Relaxed structures: P-3m1 CaCd2Sb2(0001) on I4/mmm Sr3Ti2O7(001)

5 cells of CaCd2Sb2(0001) on 6 of Sr3Ti2O7(001), with [1-100] along [010]; the film is strained by +0.2% and −3.6% in the plane and +1.3% along its normal. The learned potential PET-MAD placed the film on the substrate, for up to three pairs of terminations. DFT then relaxed up to 6 Å on each side of the interface, with the rest of the substrate held and the rest of the film rigid, and the same atoms of each slab alone.

The interface (15 Ca, 30 Cd, 84 O, 30 Sb, 36 Sr and 24 Ti atoms), relaxed in r2SCAN+rVV10:
219
Lattice="-7.7921 0 0 -3.896 -11.6881 0 0 0 56" pbc="T T F"
O -7.796 -7.795 7.5
O -3.9 -7.795 7.5
O -7.796 -3.899 7.5
O -3.9 -3.899 7.5
O -3.9 -0.003 7.5
O -0.004 -0.003 7.5
Sr -9.732 -9.736 7.7
Sr -5.836 -9.736 7.7
Sr -9.732 -5.84 7.7
Sr -5.836 -5.84 7.7
Sr -5.836 -1.944 7.7
Sr -1.94 -1.944 7.7
Ti -11.683 -11.686 9.409
Ti -7.787 -11.686 9.409
O -7.793 -9.742 9.448
O -3.897 -9.742 9.448
O -9.741 -7.794 9.448
Ti -7.787 -7.79 9.409
O -5.845 -7.794 9.448
Ti -3.891 -7.79 9.409
O -7.793 -5.846 9.448
O -3.897 -5.846 9.448
Ti -7.787 -3.894 9.409
O -5.845 -3.898 9.448
Ti -3.891 -3.894 9.409
O -1.949 -3.898 9.448
O -7.793 -1.95 9.448
O -3.897 -1.95 9.448
O -5.845 -0.002 9.448
O -1.949 -0.002 9.448
Sr -9.735 -9.739 11.431
Sr -5.839 -9.739 11.431
O -7.794 -7.794 11.416
O -3.898 -7.794 11.416
Sr -9.735 -5.843 11.431
Sr -5.839 -5.843 11.431
O -7.794 -3.898 11.416
O -3.898 -3.898 11.416
Sr -5.839 -1.947 11.431
Sr -1.943 -1.947 11.431
O -3.898 -0.002 11.416
O -0.002 -0.002 11.416
O -7.792 -9.74 13.356
O -3.896 -9.74 13.356
O -9.74 -7.792 13.356
Ti -7.792 -7.792 13.385
O -5.844 -7.792 13.356
Ti -3.896 -7.792 13.385
O -7.792 -5.844 13.356
O -3.896 -5.844 13.356
Ti -7.792 -3.896 13.385
O -5.844 -3.896 13.356
Ti -3.896 -3.896 13.385
O -1.948 -3.896 13.356
O -7.792 -1.948 13.356
O -3.896 -1.948 13.356
O -5.844 0 13.356
Ti -3.896 0 13.385
O -1.948 0 13.356
Ti 0 0 13.385
Sr -9.74 -9.74 15.153
Sr -5.844 -9.74 15.153
Sr -5.844 -5.844 15.153
Sr -1.948 -5.844 15.153
Sr -5.844 -1.948 15.153
Sr -1.948 -1.948 15.153
O -7.792 -7.792 15.342
O -3.896 -7.792 15.342
O -7.792 -3.896 15.342
O -3.896 -3.896 15.342
O -3.896 0 15.342
O 0 0 15.342
O -9.74 -9.74 17.628
O -5.844 -9.74 17.628
O -5.844 -5.844 17.628
O -1.948 -5.844 17.628
O -5.844 -1.948 17.628
O -1.948 -1.948 17.628
Sr -7.792 -7.792 17.817
Sr -3.896 -7.792 17.817
Sr -7.792 -3.896 17.817
Sr -3.896 -3.896 17.817
Sr -3.896 0 17.817
Sr 0 0 17.817
Ti -9.74 -9.74 19.585
O -7.792 -9.74 19.615
Ti -5.844 -9.74 19.585
O -3.896 -9.74 19.615
O -9.74 -7.792 19.615
O -5.844 -7.792 19.615
O -7.792 -5.844 19.615
Ti -5.844 -5.844 19.585
O -3.896 -5.844 19.615
Ti -1.948 -5.844 19.585
O -5.844 -3.896 19.615
O -1.948 -3.896 19.615
O -7.792 -1.948 19.615
Ti -5.844 -1.948 19.585
O -3.896 -1.948 19.615
Ti -1.948 -1.948 19.585
O -5.844 0 19.615
O -1.948 0 19.615
O -9.728 -9.75 21.525
O -9.727 -5.835 21.524
Sr -11.67 -11.684 21.56
Sr -7.799 -11.681 21.561
O -5.863 -9.755 21.58
Sr -7.814 -7.792 21.554
Sr -3.862 -7.792 21.551
O -5.864 -5.83 21.579
Sr -7.8 -3.903 21.561
Sr -3.877 -3.9 21.56
O -5.842 -1.957 21.581
O -1.946 -1.939 21.581
O -9.727 -7.792 23.424
O -9.72 -11.678 23.48
O -7.775 -9.735 23.546
Ti -5.826 -9.738 23.523
O -3.908 -9.745 23.465
O -7.775 -5.85 23.547
Ti -5.825 -5.846 23.522
O -3.909 -5.84 23.463
O -1.929 -3.907 23.479
O -3.889 -1.955 23.549
O -7.785 -1.941 23.549
Ti -9.732 -9.722 23.555
O -5.842 -7.793 23.556
Ti -9.732 -5.861 23.555
O -5.844 -3.879 23.58
Ti -1.933 -1.972 23.555
Ti -5.829 -1.924 23.554
O -1.948 -0.018 23.581
Sr -11.668 -11.663 25.3
Sr -7.768 -11.65 25.302
Sr -7.785 -7.792 25.34
Sr -3.881 -7.792 25.33
Sr -7.766 -3.934 25.302
Sr -3.877 -3.922 25.3
O -9.807 -9.669 25.396
O -2.018 -5.915 25.395
O -5.8 -9.759 25.516
O -5.798 -5.826 25.516
O -1.949 -2.112 25.525
O -5.846 -1.787 25.525
Cd -5.734 -10.006 27.784
Cd -5.734 -5.587 27.785
Cd -1.874 -2.763 27.796
Cd -5.771 -1.146 27.795
Cd -9.532 -7.802 28.369
Sb -8.363 -10.312 28.629
Sb -8.365 -5.286 28.624
Sb -4.437 -7.797 28.834
Sb -4.4 -3.293 28.784
Sb -0.505 -0.613 28.782
Ca -6.987 -7.801 30.636
Ca -7.031 -3.11 30.614
Ca -3.134 -0.803 30.616
Ca -10.895 -10.146 30.683
Ca -3.103 -5.453 30.682
Sb -9.616 -7.8 32.443
Sb -5.738 -10.141 32.458
Sb -5.738 -5.46 32.458
Sb -1.833 -3.12 32.46
Sb -5.73 -0.793 32.46
Cd -8.367 -10.137 33.496
Cd -4.471 -7.8 33.496
Cd -8.367 -5.462 33.496
Cd -4.471 -3.125 33.496
Cd -0.575 -0.787 33.496
Cd -5.689 -10.136 35.436
Cd -9.585 -7.798 35.436
Cd -5.689 -5.46 35.436
Cd -1.794 -3.123 35.436
Cd -5.689 -0.785 35.436
Sb -8.32 -10.135 36.491
Sb -4.424 -7.798 36.491
Sb -8.32 -5.46 36.491
Sb -4.424 -3.123 36.491
Sb -0.528 -0.785 36.491
Ca -10.924 -10.137 38.306
Ca -7.028 -7.799 38.306
Ca -3.132 -5.462 38.306
Ca -7.028 -3.124 38.306
Ca -3.132 -0.786 38.306
Sb -5.737 -10.136 40.122
Sb -9.633 -7.799 40.122
Sb -5.737 -5.461 40.122
Sb -1.841 -3.123 40.122
Sb -5.737 -0.786 40.122
Cd -8.367 -10.137 41.175
Cd -4.471 -7.8 41.175
Cd -8.367 -5.462 41.175
Cd -4.471 -3.125 41.175
Cd -0.575 -0.787 41.175
Cd -5.689 -10.136 43.114
Cd -9.585 -7.798 43.114
Cd -5.689 -5.46 43.114
Cd -1.794 -3.123 43.114
Cd -5.689 -0.785 43.114
Sb -8.32 -10.135 44.169
Sb -4.424 -7.798 44.169
Sb -8.32 -5.46 44.169
Sb -4.424 -3.123 44.169
Sb -0.528 -0.785 44.169
Ca -10.943 -10.137 45.966
Ca -7.047 -7.8 45.966
Ca -3.151 -5.462 45.966
Ca -7.047 -3.125 45.966
Ca -3.151 -0.787 45.966
Sb -5.744 -10.136 47.944
Sb -9.64 -7.799 47.944
Sb -5.744 -5.461 47.944
Sb -1.848 -3.123 47.944
Sb -5.744 -0.786 47.944
Cd -8.386 -10.139 48.553
Cd -4.49 -7.802 48.553
Cd -8.386 -5.464 48.553
Cd -4.49 -3.127 48.553
Cd -0.594 -0.789 48.553

The strained slab of P-3m1 CaCd2Sb2(0001) alone (15 Ca, 30 Cd and 30 Sb atoms), relaxed in r2SCAN+rVV10:
75
Lattice="-7.7921 0 0 -3.896 -11.6881 0 0 0 33.6" pbc="T T F"
Cd -5.632 -10.142 6.559
Cd -9.528 -7.805 6.558
Cd -5.632 -5.467 6.56
Cd -1.736 -3.129 6.56
Cd -5.632 -0.792 6.559
Sb -8.275 -10.142 7.187
Sb -4.378 -7.804 7.189
Sb -8.274 -5.466 7.187
Sb -4.378 -3.129 7.19
Sb -0.482 -0.791 7.189
Ca -10.864 -10.143 9.132
Ca -6.968 -7.806 9.132
Ca -3.072 -5.468 9.132
Ca -6.968 -3.131 9.133
Ca -3.072 -0.792 9.133
Sb -5.693 -10.143 10.943
Sb -9.589 -7.806 10.944
Sb -5.693 -5.468 10.943
Sb -1.798 -3.13 10.944
Sb -5.693 -0.793 10.944
Cd -8.33 -10.143 11.983
Cd -4.433 -7.805 11.983
Cd -8.33 -5.467 11.983
Cd -4.433 -3.13 11.983
Cd -0.537 -0.792 11.983
Cd -5.652 -10.141 13.922
Cd -9.548 -7.803 13.922
Cd -5.652 -5.465 13.922
Cd -1.756 -3.128 13.922
Cd -5.652 -0.79 13.922
Sb -8.282 -10.14 14.977
Sb -4.386 -7.803 14.977
Sb -8.282 -5.465 14.977
Sb -4.386 -3.128 14.977
Sb -0.49 -0.79 14.977
Ca -10.887 -10.142 16.793
Ca -6.991 -7.804 16.793
Ca -3.095 -5.467 16.793
Ca -6.991 -3.129 16.793
Ca -3.095 -0.791 16.793
Sb -5.699 -10.141 18.609
Sb -9.596 -7.804 18.609
Sb -5.699 -5.466 18.609
Sb -1.803 -3.128 18.609
Sb -5.699 -0.791 18.609
Cd -8.33 -10.143 19.662
Cd -4.433 -7.805 19.662
Cd -8.33 -5.467 19.662
Cd -4.433 -3.13 19.662
Cd -0.537 -0.792 19.662
Cd -5.652 -10.141 21.601
Cd -9.548 -7.803 21.601
Cd -5.652 -5.465 21.601
Cd -1.756 -3.128 21.601
Cd -5.652 -0.79 21.601
Sb -8.282 -10.14 22.656
Sb -4.386 -7.803 22.656
Sb -8.282 -5.465 22.656
Sb -4.386 -3.128 22.656
Sb -0.49 -0.79 22.656
Ca -10.905 -10.143 24.453
Ca -7.009 -7.805 24.453
Ca -3.113 -5.467 24.453
Ca -7.01 -3.13 24.453
Ca -3.113 -0.792 24.453
Sb -5.706 -10.141 26.431
Sb -9.602 -7.804 26.431
Sb -5.706 -5.466 26.431
Sb -1.81 -3.128 26.431
Sb -5.706 -0.791 26.431
Cd -8.348 -10.144 27.039
Cd -4.452 -7.807 27.039
Cd -8.348 -5.469 27.039
Cd -4.452 -3.132 27.039
Cd -0.556 -0.794 27.039
